Relaxed structures: P-3m1 Cs2PtC2(11-20) on P63mc BeO(0001)A

1 cell of Cs2PtC2(11-20) on 8 of BeO(0001)A, with [0001] along [11-20]; the film is strained by +3.4% and −4.6% in the plane and +1.7% along its normal. The learned potential PET-MAD placed the film on the substrate, for up to three pairs of terminations. DFT then relaxed up to 6 Å on each side of the interface, with the rest of the substrate held and the rest of the film rigid, and the same atoms of each slab alone.

The interface (72 Be, 16 C, 16 Cs, 72 O and 8 Pt atoms), relaxed in r2SCAN+rVV10:
184
Lattice="5.3774 0 0 0 9.3139 0 0 0 56" pbc="T T F"
Be 4.034 2.332 7.479
Be 1.345 6.989 7.479
O 4.033 0.873 8.044
O 2.77 3.061 8.044
O 5.297 3.062 8.045
O 1.344 5.53 8.044
O 0.081 7.718 8.044
O 2.608 7.719 8.045
O 1.344 0.78 8.201
O 4.033 5.437 8.201
Be 1.344 3.884 8.435
Be 4.033 8.541 8.435
Be 0.093 1.503 8.698
Be 2.596 1.503 8.695
Be 4.033 3.991 8.695
Be 2.781 6.16 8.698
Be 5.285 6.16 8.695
Be 1.344 8.648 8.695
O 1.343 3.883 10.184
O 4.032 8.54 10.184
O 2.688 1.554 10.308
O 5.376 1.554 10.31
O 4.032 3.882 10.308
O 2.687 6.211 10.31
O 5.376 6.211 10.308
O 1.343 8.539 10.308
Be 1.344 0.777 10.842
Be 4.032 0.769 10.807
Be 0.006 3.111 10.807
Be 2.68 3.111 10.807
Be 1.343 5.426 10.807
Be 4.032 5.434 10.842
Be 2.695 7.768 10.807
Be 5.369 7.768 10.807
O 1.344 0.776 12.458
O 4.033 0.776 12.458
O 0 3.105 12.458
O 2.689 3.105 12.458
O 1.344 5.433 12.458
O 4.033 5.433 12.458
O 0 7.762 12.458
O 2.689 7.762 12.458
Be 0 1.552 12.991
Be 2.689 1.552 12.991
Be 1.344 3.881 12.991
Be 4.033 3.881 12.991
Be 0 6.209 12.991
Be 2.689 6.209 12.991
Be 1.344 8.538 12.991
Be 4.033 8.538 12.991
O 0 1.552 14.641
O 2.689 1.552 14.641
O 1.344 3.881 14.641
O 4.033 3.881 14.641
O 0 6.209 14.641
O 2.689 6.209 14.641
O 1.344 8.538 14.641
O 4.033 8.538 14.641
Be 1.344 0.776 15.174
Be 4.033 0.776 15.174
Be 0 3.105 15.174
Be 2.689 3.105 15.174
Be 1.344 5.433 15.174
Be 4.033 5.433 15.174
Be 0 7.762 15.174
Be 2.689 7.762 15.174
O 1.344 0.776 16.824
O 4.033 0.776 16.824
O 0 3.105 16.824
O 2.689 3.105 16.824
O 1.344 5.433 16.824
O 4.033 5.433 16.824
O 0 7.762 16.824
O 2.689 7.762 16.824
Be 0 1.552 17.357
Be 2.689 1.552 17.357
Be 1.344 3.881 17.357
Be 4.033 3.881 17.357
Be 0 6.209 17.357
Be 2.689 6.209 17.357
Be 1.344 8.538 17.357
Be 4.033 8.538 17.357
O 0 1.552 19.007
O 2.689 1.552 19.007
O 1.344 3.881 19.007
O 4.033 3.881 19.007
O 0 6.209 19.007
O 2.689 6.209 19.007
O 1.344 8.538 19.007
O 4.033 8.538 19.007
Be 1.344 0.776 19.54
Be 4.033 0.776 19.54
Be 0 3.105 19.54
Be 2.689 3.105 19.54
Be 1.344 5.433 19.54
Be 4.033 5.433 19.54
Be 0 7.762 19.54
Be 2.689 7.762 19.54
O 1.344 0.776 21.19
O 4.033 0.776 21.19
O 0 3.105 21.19
O 2.689 3.105 21.19
O 1.344 5.433 21.19
O 4.033 5.433 21.19
O 0 7.762 21.19
O 2.689 7.762 21.19
Be 0 1.552 21.723
Be 2.689 1.552 21.723
Be 1.344 3.881 21.723
Be 4.033 3.881 21.723
Be 0 6.209 21.723
Be 2.689 6.209 21.723
Be 1.344 8.538 21.723
Be 4.033 8.538 21.723
O 0.006 1.552 23.354
O 2.684 1.555 23.354
O 1.346 3.869 23.351
O 4.033 3.879 23.375
O 2.697 6.205 23.381
O 5.368 6.204 23.378
O 1.343 8.549 23.368
O 4.032 8.546 23.352
Be 4.033 5.405 23.799
Be 1.347 0.813 23.879
Be 1.342 5.366 23.899
Be 2.718 7.82 23.924
Be 5.345 7.817 23.926
Be 4.032 0.782 23.978
Be 0.04 3.08 23.961
Be 2.651 3.08 23.973
O 1.352 0.78 25.546
O 4.032 0.84 25.545
O 1.343 5.484 25.503
O 0.051 7.733 25.545
O 2.629 7.734 25.54
O 2.735 3.072 25.576
O 5.344 3.077 25.555
O 4.032 5.429 25.586
Be 0.033 6.228 25.604
Be 2.654 6.228 25.589
Be 4.041 3.803 25.719
Be 1.339 8.539 25.717
Be 2.737 1.559 25.999
Be 5.335 1.563 25.983
Cs 1.471 4.424 28.201
Cs 3.971 7.81 28.221
C 2.056 1.43 28.385
Pt 0.004 1.471 28.417
C 3.326 1.505 28.388
Pt 0.029 6.106 31.123
C 2.08 6.09 31.119
C 3.357 6.124 31.118
Cs 3.923 3.005 31.204
Cs 1.491 9.211 31.198
Pt 0.019 1.442 34.014
C 2.068 1.433 34.014
C 3.348 1.452 34.014
Cs 1.465 4.577 34.013
Cs 3.934 7.619 34.014
Cs 3.934 2.962 36.88
Pt 0.019 6.099 36.881
C 2.068 6.09 36.881
C 3.348 6.109 36.881
Cs 1.465 9.234 36.879
Pt 0.019 1.442 39.748
C 2.068 1.433 39.748
C 3.348 1.452 39.748
Cs 1.465 4.577 39.746
Cs 3.934 7.619 39.747
Cs 3.934 2.962 42.614
Pt 0.019 6.099 42.615
C 2.068 6.09 42.614
C 3.348 6.109 42.614
Cs 1.465 9.234 42.613
Cs 1.477 4.558 45.388
Cs 3.936 7.657 45.381
Pt 0.039 1.447 45.64
C 2.091 1.432 45.627
C 3.365 1.47 45.628
Pt 0.042 6.117 48.109
C 2.095 6.088 48.111
C 3.367 6.147 48.111
Cs 3.863 3.179 48.439
Cs 1.594 9.052 48.437

The strained slab of P-3m1 Cs2PtC2(11-20) alone (16 C, 16 Cs and 8 Pt atoms), relaxed in r2SCAN+rVV10:
40
Lattice="5.3774 0 0 0 9.3139 0 0 0 33.6" pbc="T T F"
Cs 1.58 4.361 6.72
Cs 3.851 7.802 6.723
Pt 0.033 1.425 6.988
C 2.084 1.391 6.968
C 3.359 1.459 6.966
Pt 0.01 6.074 9.501
C 2.06 6.058 9.505
C 3.338 6.09 9.503
Cs 3.93 2.949 9.719
Cs 1.459 9.198 9.713
C 2.047 1.395 12.503
C 3.327 1.413 12.504
Pt 5.375 1.404 12.504
Cs 1.444 4.539 12.502
Cs 3.913 7.58 12.503
Cs 3.913 2.923 15.369
C 2.047 6.052 15.37
C 3.327 6.07 15.37
Pt 5.375 6.061 15.37
Cs 1.444 9.196 15.368
C 2.047 1.395 18.237
C 3.327 1.413 18.237
Pt 5.375 1.404 18.237
Cs 1.444 4.539 18.235
Cs 3.913 7.58 18.236
Cs 3.913 2.923 21.103
C 2.047 6.052 21.103
C 3.327 6.07 21.104
Pt 5.375 6.061 21.104
Cs 1.444 9.196 21.102
Cs 1.456 4.52 23.878
Cs 3.916 7.619 23.87
Pt 0.018 1.408 24.129
C 2.07 1.393 24.116
C 3.344 1.431 24.117
Pt 0.021 6.079 26.598
C 2.074 6.05 26.6
C 3.346 6.108 26.6
Cs 3.842 3.14 26.928
Cs 1.573 9.014 26.926

The interface (72 Be, 16 C, 16 Cs, 72 O and 8 Pt atoms), relaxed in r2SCAN+rVV10:
184
Lattice="5.3774 0 0 0 9.3139 0 0 0 53.76" pbc="T T F"
O 1.344 0.777 6.524
O 2.69 3.108 6.523
O 5.375 3.108 6.524
O 4.032 5.434 6.524
O 0.001 7.765 6.523
O 2.686 7.765 6.524
Be 4.032 3.884 6.927
Be 1.343 8.541 6.927
Be 0.241 1.694 7.043
Be 2.448 1.693 7.041
Be 1.343 3.609 7.039
Be 2.929 6.351 7.043
Be 5.137 6.35 7.041
Be 4.032 8.266 7.039
O 2.703 1.545 8.62
O 5.363 1.545 8.62
O 1.344 3.898 8.619
O 0.014 6.202 8.62
O 2.674 6.202 8.62
O 4.033 8.555 8.619
O 4.032 3.882 8.669
O 1.344 8.539 8.669
Be 1.344 0.745 9.177
Be 4.033 0.777 9.174
Be 2.716 3.122 9.177
Be 5.35 3.122 9.177
Be 1.345 5.434 9.174
Be 4.033 5.402 9.177
Be 0.028 7.779 9.177
Be 2.661 7.779 9.177
O 1.344 0.776 10.812
O 4.033 0.776 10.812
O 0 3.105 10.812
O 2.689 3.105 10.812
O 1.344 5.433 10.812
O 4.033 5.433 10.812
O 0 7.762 10.812
O 2.689 7.762 10.812
Be 0 1.552 11.345
Be 2.689 1.552 11.345
Be 1.344 3.881 11.345
Be 4.033 3.881 11.345
Be 0 6.209 11.345
Be 2.689 6.209 11.345
Be 1.344 8.538 11.345
Be 4.033 8.538 11.345
O 0 1.552 12.995
O 2.689 1.552 12.995
O 1.344 3.881 12.995
O 4.033 3.881 12.995
O 0 6.209 12.995
O 2.689 6.209 12.995
O 1.344 8.538 12.995
O 4.033 8.538 12.995
Be 1.344 0.776 13.528
Be 4.033 0.776 13.528
Be 0 3.105 13.528
Be 2.689 3.105 13.528
Be 1.344 5.433 13.528
Be 4.033 5.433 13.528
Be 0 7.762 13.528
Be 2.689 7.762 13.528
O 1.344 0.776 15.178
O 4.033 0.776 15.178
O 0 3.105 15.178
O 2.689 3.105 15.178
O 1.344 5.433 15.178
O 4.033 5.433 15.178
O 0 7.762 15.178
O 2.689 7.762 15.178
Be 0 1.552 15.711
Be 2.689 1.552 15.711
Be 1.344 3.881 15.711
Be 4.033 3.881 15.711
Be 0 6.209 15.711
Be 2.689 6.209 15.711
Be 1.344 8.538 15.711
Be 4.033 8.538 15.711
O 0 1.552 17.361
O 2.689 1.552 17.361
O 1.344 3.881 17.361
O 4.033 3.881 17.361
O 0 6.209 17.361
O 2.689 6.209 17.361
O 1.344 8.538 17.361
O 4.033 8.538 17.361
Be 1.344 0.776 17.894
Be 4.033 0.776 17.894
Be 0 3.105 17.894
Be 2.689 3.105 17.894
Be 1.344 5.433 17.894
Be 4.033 5.433 17.894
Be 0 7.762 17.894
Be 2.689 7.762 17.894
O 1.344 0.776 19.544
O 4.033 0.776 19.544
O 0 3.105 19.544
O 2.689 3.105 19.544
O 1.344 5.433 19.544
O 4.033 5.433 19.544
O 0 7.762 19.544
O 2.689 7.762 19.544
Be 0 1.552 20.077
Be 2.689 1.552 20.077
Be 1.344 3.881 20.077
Be 4.033 3.881 20.077
Be 0 6.209 20.077
Be 2.689 6.209 20.077
Be 1.344 8.538 20.077
Be 4.033 8.538 20.077
O 2.717 1.565 21.72
O 5.364 1.557 21.706
O 4.045 3.873 21.731
O 0.009 6.19 21.74
O 2.682 6.202 21.732
O 1.316 8.54 21.667
O 4.018 8.537 21.709
O 1.349 3.888 21.755
Be 1.333 0.78 22.161
Be 5.36 7.764 22.233
Be 4.066 0.741 22.286
Be 0.017 3.081 22.337
Be 2.697 3.136 22.253
Be 1.371 5.433 22.326
Be 4.018 5.417 22.26
Be 2.642 7.782 22.262
O 1.383 0.827 23.718
O 5.338 7.723 23.843
O 2.542 7.826 23.835
O 2.703 3.107 23.936
O 4.033 5.394 23.899
O 4.017 0.73 23.995
Be 2.707 1.545 24.038
O 0.035 3.075 23.988
O 1.355 5.449 24.103
Be 5.343 6.202 24.227
Be 4.078 3.844 24.452
Be 1.188 8.68 24.452
Be 0.09 1.18 24.645
Be 1.339 3.859 24.57
Be 2.863 6.406 24.613
Be 3.958 8.23 24.599
O 0.52 0.102 25.736
O 3.649 7.171 25.766
C 1.04 3.752 26.69
C 2.315 3.78 26.733
Pt 4.342 3.778 26.742
Cs 3.207 0.501 27.278
Cs 0.695 6.968 27.333
Cs 0.619 2.254 29.808
Cs 3.163 5.314 29.863
C 1.251 8.448 30.138
C 2.525 8.443 30.135
Pt 4.577 8.444 30.143
Cs 3.115 0.646 32.832
C 1.248 3.775 32.833
C 2.528 3.793 32.833
Pt 4.577 3.784 32.833
Cs 0.645 6.918 32.831
Cs 0.645 2.261 35.698
Cs 3.115 5.303 35.699
C 1.248 8.432 35.699
C 2.528 8.45 35.7
Pt 4.577 8.441 35.7
Cs 3.115 0.646 38.565
C 1.248 3.775 38.566
C 2.528 3.793 38.566
Pt 4.577 3.784 38.566
Cs 0.645 6.918 38.564
Cs 0.645 2.261 41.431
Cs 3.115 5.303 41.432
C 1.248 8.432 41.433
C 2.528 8.45 41.433
Pt 4.577 8.441 41.433
Cs 3.117 0.684 44.199
Cs 0.658 6.899 44.207
C 1.271 3.773 44.445
C 2.545 3.811 44.446
Pt 4.596 3.788 44.458
C 1.275 8.43 46.93
C 2.548 8.488 46.93
Pt 4.6 8.458 46.927
Cs 0.774 2.079 47.255
Cs 3.043 5.52 47.257
